Relaxed point defects in GaIn3N4 (Pmn21)

Each is one defect in a periodic cell, named by the atoms that it adds and removes. Nearby atoms may have rearranged, and its site needn't be the most stable one. Unless it was free, the lattice is the bulk crystal's, which may come from another functional.

One N vacancy (Ga8In24N31, charge +1), loosely relaxed in r2SCAN:
63
Lattice="6.9047 5.981 -5.5854 6.9047 -5.981 -5.5854 -6.9047 5.981 -5.5854" pbc="T T T"
N 6.905 4.942 -14.811
In 5.193 3.987 -13.965
In 8.617 3.986 -13.965
Ga 3.469 7.021 -13.957
N 3.447 1.045 -12.01
N 10.364 1.045 -12.01
N 3.454 7.022 -12.01
N 6.906 0.833 -11.783
N 1.631 4.04 -11.804
N 5.287 4.043 -11.795
N 8.525 4.043 -11.795
N 1.618 10.023 -11.803
In 1.714 1.964 -11.169
In 5.183 1.978 -11.181
In 8.628 1.978 -11.18
In 3.467 5.047 -11.179
Ga 6.906 4.963 -11.164
In 1.733 7.968 -11.172
N 6.905 -1.036 -9.178
N 6.905 4.939 -9.209
N 3.414 -0.823 -9.011
N 10.395 -0.823 -9.011
N 5.058 1.941 -9.009
N 8.752 1.941 -9.008
N -1.808 1.986 -8.996
N 1.808 1.986 -8.997
N 3.397 5.136 -9.007
N -1.804 7.879 -8.999
N 1.804 7.879 -9
In 5.134 -1.981 -8.426
In 8.676 -1.981 -8.425
In 0 0.933 -8.383
Ga 3.436 1.04 -8.372
In 6.905 0.978 -8.423
In 5.148 4.006 -8.385
In 8.662 4.007 -8.386
In -1.632 4.06 -8.375
In 1.631 4.06 -8.376
In 0 6.842 -8.368
Ga -3.445 6.993 -8.373
Ga 3.446 6.992 -8.373
N 3.453 1.041 -6.425
N 6.905 -5.146 -6.22
N 5.276 -1.942 -6.219
N 0.001 0.83 -6.216
N 6.906 0.857 -6.219
N 5.288 4.042 -6.218
N -1.612 4.054 -6.196
N 1.614 4.054 -6.197
Ga 6.906 -1.012 -5.902
In 5.192 -4.017 -5.583
In 3.439 -0.933 -5.594
In -1.711 1.979 -5.604
In 1.713 1.979 -5.604
In 5.173 1.987 -5.586
In -3.458 5.042 -5.602
In 3.46 5.042 -5.602
Ga 6.905 4.963 -5.591
Ga 0.001 4.969 -5.546
N 3.508 -0.845 -3.422
N -1.845 1.928 -3.429
N 1.845 1.928 -3.429
In 0 0.945 -2.804

One Ga vacancy (Ga7In24N32, charge -3), relaxed in r2SCAN:
63
Lattice="6.9047 5.981 -5.5854 6.9047 -5.981 -5.5854 -6.9047 5.981 -5.5854" pbc="T T T"
N 6.907 4.932 -14.8
In 5.152 4.013 -13.96
In 8.663 4.012 -13.96
N 3.477 0.998 -12.017
N 10.338 0.997 -12.017
N 3.465 7.03 -12.016
N 1.835 3.93 -11.863
N 6.907 0.863 -11.8
N 5.318 4.064 -11.801
N 8.498 4.065 -11.801
N 1.641 10.057 -11.791
In 1.735 1.987 -11.186
In 5.179 1.995 -11.202
In 8.636 1.995 -11.202
In 3.438 5.033 -11.185
Ga 6.908 4.97 -11.163
In 1.701 7.95 -11.184
Ga 0.003 10.943 -11.17
N 6.906 -1.035 -9.252
N 6.907 4.934 -9.207
N 0.002 4.951 -9.093
N 3.459 -0.823 -9.027
N 10.355 -0.823 -9.028
N -1.829 1.922 -9.002
N 1.834 1.921 -9.002
N 5.05 1.942 -9.041
N 8.763 1.943 -9.041
N 3.476 5.147 -9.01
N -1.855 7.937 -9.004
N 1.859 7.935 -9.003
In 0.003 0.945 -8.397
In 6.907 0.939 -8.368
Ga 3.452 1.018 -8.381
Ga 10.362 1.018 -8.381
In -1.707 4.021 -8.43
In 1.711 4.021 -8.431
In 5.168 3.989 -8.37
In 8.645 3.989 -8.37
In 0.001 6.903 -8.43
Ga 3.464 6.993 -8.374
In 5.188 -1.971 -8.345
In 8.626 -1.97 -8.345
N 3.445 1.049 -6.43
N 5.076 -2.052 -6.278
N 6.907 1.05 -6.301
N 6.908 -5.153 -6.208
N 0.003 0.835 -6.225
N -1.617 4.027 -6.215
N 1.622 4.027 -6.216
N 5.27 4.077 -6.206
In 5.175 -3.994 -5.6
In 3.473 -0.948 -5.599
In -1.714 1.978 -5.595
In 1.719 1.978 -5.596
In 5.208 1.97 -5.599
In -3.428 5.028 -5.595
Ga 0.002 4.973 -5.618
In 3.432 5.027 -5.596
N 3.434 -0.833 -3.424
N -1.819 1.92 -3.438
N 1.823 1.921 -3.439
In 0.002 0.939 -2.79
Ga 3.444 1.013 -2.789

One Ga vacancy (Ga7In24N32, charge -2, atomic moments summing to 0.7 μB), loosely relaxed in r2SCAN:
63
Lattice="6.9047 5.981 -5.5854 6.9047 -5.981 -5.5854 -6.9047 5.981 -5.5854" pbc="T T T"
N 6.909 4.937 -14.802
In 5.165 4.003 -13.972
In 8.663 4.014 -13.96
N 3.462 1.043 -12.016
N 10.33 0.985 -12.013
N 3.462 7.044 -12.017
N 1.933 3.866 -11.912
N 6.906 0.865 -11.81
N 5.292 4.067 -11.803
N 8.49 4.069 -11.801
N 1.641 10.078 -11.801
In 5.192 1.995 -11.192
In 8.634 1.997 -11.206
Ga 6.898 4.975 -11.159
In 1.706 7.979 -11.181
In 1.704 1.913 -11.138
In 3.483 5.095 -11.146
N 6.886 -1.021 -9.246
N 6.903 4.935 -9.207
N 0.029 4.93 -9.105
N 3.452 -0.817 -9.038
N 10.355 -0.832 -9.01
N -1.83 1.92 -9
N 1.83 1.923 -8.984
N 5.045 1.947 -9.037
N 8.767 1.945 -9.046
N 3.469 5.148 -8.997
N -1.843 7.927 -9.003
N 1.858 7.939 -9.002
In 5.166 -1.974 -8.371
In 8.608 -1.962 -8.435
In -0.006 0.939 -8.38
Ga 3.456 1.015 -8.375
In 6.906 0.963 -8.367
Ga 10.357 1.02 -8.382
In -1.698 4.02 -8.437
In 1.721 4.014 -8.383
In 5.171 3.989 -8.36
In 8.649 3.993 -8.38
In 0.013 6.889 -8.44
Ga 3.459 7.001 -8.368
N 3.45 1.045 -6.426
N 5.037 -2.087 -6.31
N 6.933 1.035 -6.298
N 6.888 -5.152 -6.213
N -0.003 0.838 -6.214
N -1.621 4.048 -6.221
N 1.618 4.023 -6.182
N 5.271 4.065 -6.199
In 5.156 -4.01 -5.593
In 3.474 -0.947 -5.598
In -1.713 1.998 -5.6
In 1.723 1.966 -5.591
In 5.222 1.952 -5.599
In -3.432 5.045 -5.606
Ga -0.003 4.985 -5.62
In 3.439 5.019 -5.59
Ga 6.903 4.958 -5.586
N 3.444 -0.826 -3.426
N -1.826 1.921 -3.446
N 1.821 1.926 -3.425
In -0.011 0.94 -2.798
Ga 3.451 1.019 -2.793

One In vacancy (Ga8In23N32, charge -3), loosely relaxed in r2SCAN:
63
Lattice="6.9047 5.981 -5.5854 6.9047 -5.981 -5.5854 -6.9047 5.981 -5.5854" pbc="T T T"
N 6.906 4.829 -14.907
In 5.221 4.117 -13.972
In 8.592 4.118 -13.972
N 3.435 1.036 -12.011
N 10.38 1.036 -12.011
N 3.41 7.006 -12.016
N 6.907 0.832 -11.804
N 1.605 4.022 -11.802
N 5.282 4.04 -11.791
N 8.533 4.04 -11.79
N 1.648 10.012 -11.833
In 5.173 1.973 -11.188
In 8.64 1.973 -11.188
Ga 0.002 4.962 -11.171
In 3.437 5.027 -11.18
In 1.674 1.928 -11.088
Ga 6.908 4.965 -11.141
In 1.723 7.977 -11.133
N 6.906 -1.052 -9.213
N 6.908 4.876 -9.18
N 0.001 4.978 -9.22
N 3.484 -0.83 -9.011
N 10.329 -0.831 -9.012
N 5.127 1.919 -9.022
N 8.686 1.917 -9.023
N -1.998 2.021 -9.023
N 2.002 2.023 -9.024
N 3.453 5.176 -9.017
N -1.843 7.952 -8.967
N 1.847 7.952 -8.967
In 5.168 -2.008 -8.384
In 8.645 -2.008 -8.386
In 6.907 0.927 -8.367
Ga 3.478 1.039 -8.396
Ga 10.336 1.037 -8.394
In -1.724 3.982 -8.403
In 1.727 3.983 -8.402
In 5.145 3.983 -8.401
In 8.669 3.981 -8.401
In 0.002 6.959 -8.388
Ga 3.467 7.019 -8.376
N 3.5 1.026 -6.432
N 6.907 -5.168 -6.308
N 5.304 -1.96 -6.216
N 6.906 0.845 -6.193
N 5.263 4.031 -6.248
N -1.615 4.054 -6.222
N 1.62 4.056 -6.222
N 0.003 0.808 -5.977
In -1.693 1.943 -5.7
In 1.698 1.944 -5.7
In 3.472 -0.953 -5.596
In -3.447 5.035 -5.595
Ga 0.002 4.956 -5.583
In 3.452 5.035 -5.595
Ga 6.907 4.951 -5.606
In 5.236 -4.054 -5.501
In 5.186 1.997 -5.547
N -1.852 1.946 -3.472
N 1.855 1.945 -3.472
N 3.456 -0.806 -3.432
In 0.001 0.939 -2.913
Ga 3.441 1.036 -2.791

One In vacancy (Ga8In23N32, charge -2, atomic moments summing to 0.7 μB), loosely relaxed in r2SCAN:
63
Lattice="6.9047 5.981 -5.5854 6.9047 -5.981 -5.5854 -6.9047 5.981 -5.5854" pbc="T T T"
N 6.907 4.834 -14.904
In 5.2 4.105 -13.959
In 8.614 4.102 -13.96
N 3.445 1.035 -12.012
N 10.37 1.034 -12.011
N 3.416 7.006 -12.013
N 6.907 0.829 -11.8
N 1.609 4.027 -11.8
N 5.284 4.041 -11.788
N 8.531 4.04 -11.788
N 1.642 10.018 -11.817
In 5.18 1.975 -11.186
In 8.635 1.974 -11.185
In 3.44 5.028 -11.178
In 1.681 1.936 -11.134
Ga 6.908 4.968 -11.145
In 1.721 7.972 -11.143
N 6.906 -1.051 -9.213
N 6.907 4.876 -9.182
N 0.001 4.971 -9.221
N -2.015 2.023 -9.052
N 2.022 2.024 -9.057
N 3.484 -0.834 -9.011
N 10.329 -0.834 -9.011
N 5.116 1.928 -9.018
N 8.696 1.926 -9.017
N 3.442 5.164 -9.012
N -1.831 7.957 -8.974
N 1.835 7.955 -8.975
In 5.171 -2.01 -8.385
In 8.642 -2.008 -8.384
In 6.906 0.927 -8.371
Ga 3.487 1.019 -8.383
Ga 10.327 1.021 -8.383
In -1.717 3.988 -8.392
In 1.717 3.988 -8.391
In 5.15 3.993 -8.391
In 8.665 3.991 -8.391
In 0.002 6.949 -8.382
Ga 3.457 7.017 -8.375
N 3.494 1.026 -6.428
N 6.907 -5.159 -6.312
N 5.301 -1.956 -6.215
N 6.907 0.842 -6.198
N -1.615 4.05 -6.221
N 1.62 4.05 -6.22
N 5.269 4.037 -6.231
N 0.003 0.814 -5.987
In -1.694 1.946 -5.682
In 1.699 1.946 -5.681
In 3.469 -0.953 -5.593
Ga 6.906 -1.02 -5.586
In 5.188 1.991 -5.557
In -3.44 5.035 -5.595
Ga 0.002 4.953 -5.581
In 3.446 5.035 -5.594
Ga 6.908 4.97 -5.625
In 5.228 -4.046 -5.543
N -1.858 1.941 -3.462
N 1.86 1.942 -3.461
N 3.465 -0.814 -3.428
In 0.001 0.94 -2.924
Ga 3.451 1.038 -2.791

One interstitial N atom (Ga8In24N33, charge +1, atomic moments summing to 1.5 μB), loosely relaxed in r2SCAN:
65
Lattice="6.9047 5.981 -5.5854 6.9047 -5.981 -5.5854 -6.9047 5.981 -5.5854" pbc="T T T"
N 6.884 4.946 -14.815
In 5.135 4.005 -14.056
In 8.564 3.954 -13.963
Ga 3.478 7.01 -13.97
N 10.325 1.039 -12.031
N 3.438 7.016 -12.022
N 6.892 0.822 -11.856
N 5.267 4.058 -11.862
N 1.603 4.028 -11.817
N 8.487 4.041 -11.804
N 1.572 10.016 -11.832
In 5.142 1.966 -11.52
In 1.683 1.965 -11.193
In 8.589 1.977 -11.196
In 3.436 5.027 -11.208
Ga 6.876 4.971 -11.194
In 1.726 7.974 -11.167
N 4.602 1.791 -9.379
N 6.928 5.025 -9.25
N 6.886 -1.056 -9.238
N -0.015 4.896 -9.226
N 3.37 -0.916 -9.044
N 10.314 -0.821 -9.007
N -1.86 1.945 -9.045
N 1.702 1.918 -9.026
N 8.8 1.955 -9.04
N 3.419 5.158 -9.036
N -1.857 7.897 -9.048
N 1.807 7.902 -9.019
N 5.585 2.216 -8.654
In -0.01 6.884 -8.465
In 5.134 -1.965 -8.398
In 8.636 -2.018 -8.398
In -0.098 0.931 -8.391
Ga 3.157 0.861 -8.372
In -1.76 3.993 -8.395
In 1.723 3.984 -8.393
In 8.612 4.009 -8.411
Ga 3.419 7.019 -8.388
In 7.196 0.804 -8.282
In 5.206 4.339 -8.263
N 3.419 1.018 -6.477
N -3.542 6.975 -6.516
N 6.873 -5.146 -6.255
N 5.272 -1.937 -6.239
N -0.036 0.836 -6.237
N 6.921 0.807 -6.165
N -1.651 4.044 -6.223
N 1.584 4.047 -6.233
N 5.24 4.085 -6.146
In 5.173 1.973 -5.672
In 5.159 -4.006 -5.622
Ga 6.89 -1.055 -5.576
In 3.432 -0.969 -5.617
In -1.741 1.979 -5.591
In 1.683 1.978 -5.639
In -3.494 5.021 -5.629
Ga -0.036 4.964 -5.609
Ga 6.897 4.984 -5.579
In 3.382 5.061 -5.576
N 3.435 -0.861 -3.468
N 1.836 1.947 -3.491
N -1.859 1.945 -3.427
Ga 3.412 0.982 -2.874
In 0.016 1.02 -2.83

One interstitial N atom (Ga8In24N33, charge +3), loosely relaxed in r2SCAN:
65
Lattice="6.9047 5.981 -5.5854 6.9047 -5.981 -5.5854 -6.9047 5.981 -5.5854" pbc="T T T"
N 6.918 4.701 -15.138
Ga 3.47 7.025 -13.967
In 5.107 3.957 -13.934
In 8.734 3.956 -13.933
N 3.397 1.043 -12.012
N 10.442 1.043 -12.013
N 3.484 6.988 -12.033
N 6.92 0.832 -11.854
N 1.744 9.894 -11.948
N 1.617 4.047 -11.815
N 5.312 4.028 -11.81
N 8.526 4.029 -11.81
In 5.205 1.932 -11.217
In 8.635 1.932 -11.217
Ga 6.918 4.944 -11.196
Ga 0.016 4.977 -11.174
In 3.472 5.035 -11.209
In 1.758 7.872 -11.186
In 1.803 2.07 -11.071
N 0.016 0.469 -10.994
N 0.007 0.027 -9.731
N 6.919 -1.007 -9.226
N 6.919 4.901 -9.213
N 0.015 4.972 -9.234
N 5.079 1.9 -9.068
N 8.761 1.899 -9.069
N 3.489 5.216 -9.064
N 3.419 -0.808 -9.029
N 10.42 -0.808 -9.029
N -1.838 7.924 -9.017
N 1.864 7.924 -9.018
N -1.871 2.087 -8.93
N 1.9 2.084 -8.929
In 5.117 3.956 -8.515
In 8.722 3.954 -8.518
In 5.193 -1.913 -8.391
In 8.647 -1.912 -8.392
Ga 3.467 1.043 -8.381
In 6.92 0.972 -8.406
In -1.751 4.161 -8.362
In 1.781 4.16 -8.358
In 0.013 6.95 -8.419
Ga 3.501 7.025 -8.375
In 0.014 1.463 -8.108
N 3.451 1.008 -6.447
N 5.196 3.916 -6.36
N 5.32 -1.936 -6.228
N 6.92 0.832 -6.239
N -1.613 4.096 -6.204
N 1.645 4.096 -6.201
N 0.014 0.894 -6.054
Ga 6.924 4.504 -5.987
In 3.464 -0.947 -5.626
In 5.178 1.892 -5.599
In -1.797 2.057 -5.589
In 1.826 2.055 -5.588
In -3.469 5.045 -5.604
Ga 0.015 4.99 -5.58
In 3.5 5.047 -5.604
In 5.135 -3.914 -5.487
N 3.444 -0.764 -3.48
N -1.826 2 -3.408
N 1.851 1.998 -3.407
In 0.012 0.982 -3.249
Ga 3.43 1.044 -2.789

One interstitial N atom (Ga8In24N33, charge -1), loosely relaxed in r2SCAN:
65
Lattice="6.9047 5.981 -5.5854 6.9047 -5.981 -5.5854 -6.9047 5.981 -5.5854" pbc="T T T"
N 6.881 4.952 -14.818
In 5.141 3.944 -14.092
In 8.591 4.011 -13.971
Ga 3.482 7.013 -13.97
N 3.405 1.035 -12.115
N 10.317 1.076 -12.027
N 3.461 7.034 -12.02
N 5.286 4.055 -11.907
N 6.852 0.854 -11.844
N 1.622 4.021 -11.805
N 8.493 4.062 -11.811
N 1.568 10.031 -11.832
In 1.699 1.96 -11.199
In 5.12 1.993 -11.236
In 8.571 1.996 -11.21
In 3.468 5.029 -11.215
Ga 6.87 4.987 -11.219
Ga 0.014 4.934 -11.135
In 1.744 7.982 -11.146
N 6.909 -1.081 -9.262
N 6.899 5.034 -9.28
N 4.499 2.133 -9.219
N -0.014 4.91 -9.196
N -1.87 7.887 -9.203
N 3.389 -0.859 -9.071
N -1.863 1.953 -9.057
N 8.833 1.952 -9.063
N 10.322 -0.823 -8.99
N 1.633 1.928 -9.044
N 3.421 5.22 -9.049
N 1.791 7.943 -8.987
In -0.063 6.928 -8.472
In 8.641 -2.013 -8.384
In 5.136 -1.915 -8.399
In -0.114 0.932 -8.388
Ga 3.216 0.977 -8.436
In -1.767 3.999 -8.404
In 1.76 3.987 -8.426
In 8.558 3.988 -8.422
Ga 3.41 7.042 -8.383
In 7.177 0.814 -8.309
N 5.637 2.147 -8.251
In 5.177 4.21 -8.323
N 3.355 0.998 -6.5
N 6.879 -5.124 -6.268
N 1.594 4.067 -6.256
N 5.28 -1.911 -6.231
N -0.045 0.864 -6.234
N -1.651 4.057 -6.235
N 7.026 0.77 -6.133
N 5.211 4.172 -6.137
In 5.213 1.982 -5.948
In -3.492 5.056 -5.658
In 5.163 -3.988 -5.632
In 3.429 -0.936 -5.603
In -1.738 2.005 -5.576
In 1.691 1.998 -5.641
Ga -0.03 4.979 -5.63
Ga 6.873 5 -5.589
In 3.381 5.091 -5.569
N 1.825 1.949 -3.485
N 3.409 -0.861 -3.446
N -1.867 1.985 -3.413
Ga 3.442 1.011 -2.892
In -0.004 1.006 -2.841

One interstitial N atom (Ga8In24N33, charge -3), loosely relaxed in r2SCAN:
65
Lattice="6.9047 5.981 -5.5854 6.9047 -5.981 -5.5854 -6.9047 5.981 -5.5854" pbc="T T T"
N 6.832 4.888 -14.864
In 5.143 3.914 -14.012
In 8.622 4.131 -13.989
N 3.453 6.948 -12
N 10.358 1.144 -11.933
N 1.532 4.045 -11.904
N 5.374 4.044 -11.904
N 6.865 0.86 -11.815
N 8.539 4.09 -11.811
N 1.607 10.001 -11.809
In 8.571 2.016 -11.176
Ga 0.007 4.961 -11.168
Ga 6.899 4.96 -11.168
In 3.452 4.903 -11.092
In 1.768 7.948 -11.113
In 1.808 2.014 -11.044
In 5.097 2.014 -11.043
N 3.452 3.02 -9.94
N 6.977 -1.091 -9.278
N 0.035 4.919 -9.217
N 6.871 4.919 -9.217
N 10.358 -0.861 -9.063
N 3.453 -0.768 -9.074
N -1.842 7.852 -9.104
N -1.883 1.931 -9.015
N 8.788 1.931 -9.016
N 1.811 8.038 -8.951
N 3.453 5.435 -8.915
N 1.561 1.743 -8.808
N 5.343 1.744 -8.807
Ga 3.452 1.161 -8.493
In 1.86 3.934 -8.519
In 5.046 3.934 -8.52
In 8.667 -2.067 -8.428
In 5.188 -1.85 -8.403
Ga 10.357 0.981 -8.377
In -1.7 3.981 -8.391
In 8.605 3.981 -8.391
In 0.006 6.922 -8.402
In -0.19 0.825 -8.302
In 7.094 0.826 -8.301
Ga 3.453 7.174 -8.291
N 3.453 1.063 -6.483
N -3.451 6.964 -6.516
N 1.64 4.068 -6.297
N 5.267 4.068 -6.298
N 6.947 -5.121 -6.23
N 5.273 -1.892 -6.225
N -1.605 4.019 -6.224
N -0.063 0.837 -6.131
N 6.97 0.839 -6.131
In 1.698 1.992 -5.709
In 5.207 1.993 -5.709
In -3.451 5.04 -5.651
In 3.454 5.079 -5.67
In 5.24 -3.965 -5.59
In 3.453 -0.899 -5.612
Ga 0.026 4.976 -5.633
Ga 6.88 4.975 -5.633
In -1.766 1.967 -5.529
N 1.843 1.871 -3.519
N 3.453 -0.9 -3.449
N -1.81 2.057 -3.366
In -0.006 0.941 -2.817
Ga 3.453 0.964 -2.848

One interstitial N atom (Ga8In24N33, charge +2, atomic moments summing to 0.7 μB), loosely relaxed in r2SCAN:
65
Lattice="6.9047 5.981 -5.5854 6.9047 -5.981 -5.5854 -6.9047 5.981 -5.5854" pbc="T T T"
N 6.888 4.949 -14.828
In 5.136 4.044 -14.067
In 8.566 3.957 -13.964
Ga 3.479 7.01 -13.975
N 3.382 1.004 -12.067
N 10.326 1.035 -12.028
N 3.43 7.016 -12.027
N 6.899 0.818 -11.857
N 5.262 4.087 -11.869
N 1.599 4.023 -11.813
N 8.489 4.039 -11.804
N 1.587 10.023 -11.824
In 5.176 2.005 -11.691
In 1.683 1.963 -11.175
In 8.591 1.975 -11.189
In 3.421 5.034 -11.21
Ga 6.881 4.976 -11.199
In 1.729 7.984 -11.169
N 4.507 1.927 -9.303
N 6.892 -1.065 -9.229
N -0.017 4.89 -9.226
N 6.924 5.01 -9.246
N 3.387 -0.889 -9.032
N 10.31 -0.82 -9.027
N -1.863 1.948 -9.04
N 1.7 1.909 -9.004
N 8.786 1.946 -9.029
N 5.666 2.136 -9.036
N 3.397 5.165 -9.037
N -1.848 7.905 -8.997
N 1.811 7.912 -9.025
In 0.021 6.867 -8.471
In 5.138 -1.976 -8.384
In 8.652 -2.037 -8.393
In -0.111 0.933 -8.387
In -1.761 3.993 -8.382
In 1.71 3.977 -8.38
In 8.616 4 -8.399
Ga 3.413 7.034 -8.384
Ga 3.086 0.824 -8.293
In 5.19 4.427 -8.267
In 7.257 0.746 -8.235
N 3.417 1.018 -6.438
N 6.877 -5.15 -6.25
N 5.265 -1.944 -6.229
N -0.034 0.836 -6.232
N 6.907 0.813 -6.159
N -1.649 4.042 -6.213
N 1.583 4.042 -6.224
N 5.251 4.046 -6.199
In 5.16 -4.012 -5.617
Ga 6.881 -1.067 -5.571
In 3.433 -0.981 -5.596
In -1.747 1.975 -5.591
In 1.671 1.983 -5.62
In 5.165 1.961 -5.615
In -3.483 5.02 -5.622
Ga -0.037 4.963 -5.605
Ga 6.907 4.978 -5.59
In 3.38 5.053 -5.591
N 3.431 -0.865 -3.451
N 1.834 1.931 -3.473
N -1.859 1.94 -3.426
Ga 3.407 0.971 -2.86
In 0.017 1.024 -2.819

One interstitial N atom (Ga8In24N33, charge -2, atomic moments summing to 0.8 μB), relaxed in r2SCAN:
65
Lattice="6.9047 5.981 -5.5854 6.9047 -5.981 -5.5854 -6.9047 5.981 -5.5854" pbc="T T T"
N 6.846 4.905 -14.842
In 5.145 3.931 -13.993
In 8.634 4.115 -13.992
Ga 3.453 6.971 -13.952
N 10.358 1.117 -11.958
N 3.453 6.938 -11.992
N 1.563 4.024 -11.858
N 5.343 4.023 -11.857
N 6.889 0.847 -11.822
N 8.533 4.083 -11.817
N 1.606 10.003 -11.812
In 8.591 2.013 -11.181
Ga 0.009 4.956 -11.169
Ga 6.898 4.956 -11.169
In 1.772 1.967 -11.096
In 5.134 1.967 -11.096
In 3.453 4.893 -11.08
In 1.761 7.945 -11.133
N 3.453 2.867 -9.85
N 6.964 -1.075 -9.257
N 0.025 4.938 -9.22
N 6.88 4.938 -9.22
N 3.453 -0.744 -9.072
N -1.839 7.872 -9.091
N 10.357 -0.854 -9.04
N -1.894 1.947 -9.02
N 8.799 1.947 -9.019
N 1.822 8.019 -8.97
N 1.544 1.815 -8.859
N 5.361 1.816 -8.858
N 3.453 5.362 -8.922
Ga 3.453 1.188 -8.514
In 1.811 3.965 -8.458
In 5.095 3.965 -8.458
In 8.665 -2.05 -8.407
In 5.176 -1.867 -8.407
In -1.713 3.999 -8.398
In 8.618 3.999 -8.398
In 0.008 6.934 -8.406
In -0.195 0.856 -8.325
In 7.099 0.856 -8.325
Ga 3.453 7.136 -8.316
N 3.453 1.08 -6.51
N -3.451 6.963 -6.518
N 1.638 4.065 -6.264
N 5.269 4.065 -6.263
N 6.923 -5.134 -6.236
N 5.278 -1.897 -6.232
N -0.051 0.829 -6.163
N 6.957 0.83 -6.162
N -1.604 4.022 -6.227
In 1.701 1.987 -5.69
In 5.205 1.987 -5.69
In 5.22 -3.967 -5.595
In 3.453 -0.892 -5.637
In -3.452 5.03 -5.648
Ga 0.023 4.97 -5.618
Ga 6.883 4.97 -5.618
In 3.453 5.074 -5.639
In -1.759 1.964 -5.548
N 3.453 -0.878 -3.472
N 1.84 1.891 -3.505
N -1.821 2.037 -3.385
Ga 3.453 0.975 -2.854
In -0.007 0.952 -2.82

One interstitial Ga atom (Ga9In24N32, charge +3), loosely relaxed in r2SCAN:
65
Lattice="6.9047 5.981 -5.5854 6.9047 -5.981 -5.5854 -6.9047 5.981 -5.5854" pbc="T T T"
N 7 4.992 -14.818
In 5.151 3.999 -13.968
In 8.63 3.784 -13.787
N 10.369 1.035 -12.014
N 3.481 1.066 -12.019
N 3.458 7.067 -12.014
N 1.625 4.169 -11.875
N 6.919 0.826 -11.816
N 5.308 4.065 -11.815
N 8.529 4.019 -11.701
N 1.64 10.133 -11.713
In 1.758 2.165 -11.388
In 5.228 1.997 -11.185
In 3.478 5.09 -11.206
In 1.724 7.991 -11.171
In 8.635 1.93 -11.12
Ga 6.908 4.957 -11.122
Ga 1.658 -0.081 -9.915
N 6.864 -1.021 -9.256
N 0.013 4.911 -9.269
N 6.9 4.947 -9.177
N 3.307 -0.803 -9.101
N 1.789 1.74 -9.112
N 10.386 -0.81 -9.039
N -1.89 1.95 -9.048
N 5.073 1.929 -9.022
N 8.719 1.956 -8.966
N 3.436 5.103 -9.042
N 1.833 7.84 -9.017
N -1.806 7.934 -9.011
In 8.635 -1.917 -8.458
In -1.719 3.995 -8.458
In 5.166 -1.989 -8.406
In 6.901 0.95 -8.38
Ga 10.326 1.035 -8.373
In 1.722 3.981 -8.427
In 5.152 3.99 -8.427
In 8.643 4.024 -8.373
In -0.008 6.875 -8.393
Ga 3.45 6.945 -8.369
Ga 3.53 1.048 -8.313
In -0.199 1.011 -8.221
N 3.446 1.026 -6.408
N 5.278 -1.917 -6.251
N -1.507 3.975 -6.287
N 1.632 4.009 -6.264
N 5.215 3.999 -6.256
N 6.967 -5.162 -6.16
N 6.912 0.878 -6.223
N 0.002 0.831 -6.134
In -3.234 5.008 -5.808
Ga 6.752 4.894 -5.726
In 5.196 -3.997 -5.618
Ga 6.894 -0.968 -5.625
In 3.457 -0.947 -5.562
In 1.727 1.977 -5.56
In 5.184 1.953 -5.583
Ga 0.043 4.964 -5.617
In 3.427 5.041 -5.62
In -1.726 1.966 -5.535
N 3.462 -0.816 -3.394
N -1.847 1.926 -3.386
N 1.841 1.965 -3.39
In 0.013 0.95 -2.801
Ga 3.471 1.045 -2.813

One interstitial Ga atom (Ga9In24N32, charge +1), loosely relaxed in r2SCAN:
65
Lattice="6.9047 5.981 -5.5854 6.9047 -5.981 -5.5854 -6.9047 5.981 -5.5854" pbc="T T T"
N 6.956 4.976 -14.811
In 5.192 4.038 -14.038
In 8.634 3.964 -13.965
N 3.454 0.973 -12.053
N 10.358 1.041 -12.019
N 3.453 7.039 -12.033
N 6.939 0.812 -11.853
N 1.545 4.081 -11.891
N 5.361 4.08 -11.89
N 8.536 4.027 -11.81
N 1.62 10.017 -11.811
In 1.661 1.972 -11.37
In 5.246 1.972 -11.371
In 3.452 5.053 -11.322
In 8.628 1.972 -11.179
Ga 6.936 4.97 -11.205
In 1.714 7.957 -11.192
Ga 0.042 10.955 -11.152
Ga 3.454 2.987 -9.775
N 6.854 -1.006 -9.226
N -0.049 4.959 -9.25
N 6.955 4.959 -9.249
N 3.453 -0.893 -9.013
N 10.357 -0.815 -9.02
N -1.829 1.938 -9.015
N 8.733 1.938 -9.016
N 1.885 1.975 -8.99
N 5.021 1.974 -8.99
N 3.453 5.067 -8.979
N -1.84 7.933 -9.003
N 1.845 7.89 -9.03
In 8.618 -1.944 -8.454
In 5.176 -2.017 -8.38
In -0.001 0.954 -8.381
In 6.907 0.953 -8.381
Ga 10.357 1.028 -8.395
In -1.763 4.003 -8.389
In 8.668 4.003 -8.389
In -0.005 6.943 -8.44
Ga 3.453 6.987 -8.375
Ga 3.454 0.859 -8.263
In 1.574 4.112 -8.235
In 5.332 4.112 -8.235
N 3.453 1.005 -6.371
N 6.873 -5.168 -6.268
N 5.275 -1.954 -6.224
N 0.013 0.846 -6.223
N 6.894 0.847 -6.221
N -1.619 4.036 -6.227
N 1.605 4.052 -6.126
N 5.302 4.052 -6.126
In 5.182 -4.009 -5.594
In 3.453 -0.991 -5.585
Ga 6.874 -1.011 -5.619
In -1.712 1.976 -5.607
In 1.72 1.965 -5.578
In 5.186 1.966 -5.577
In -3.452 5.016 -5.596
Ga -0.04 4.973 -5.566
In 3.453 5.061 -5.585
N 3.453 -0.841 -3.449
N -1.845 1.908 -3.445
N 1.841 1.951 -3.419
In 0.006 0.963 -2.854
Ga 3.452 1.002 -2.824
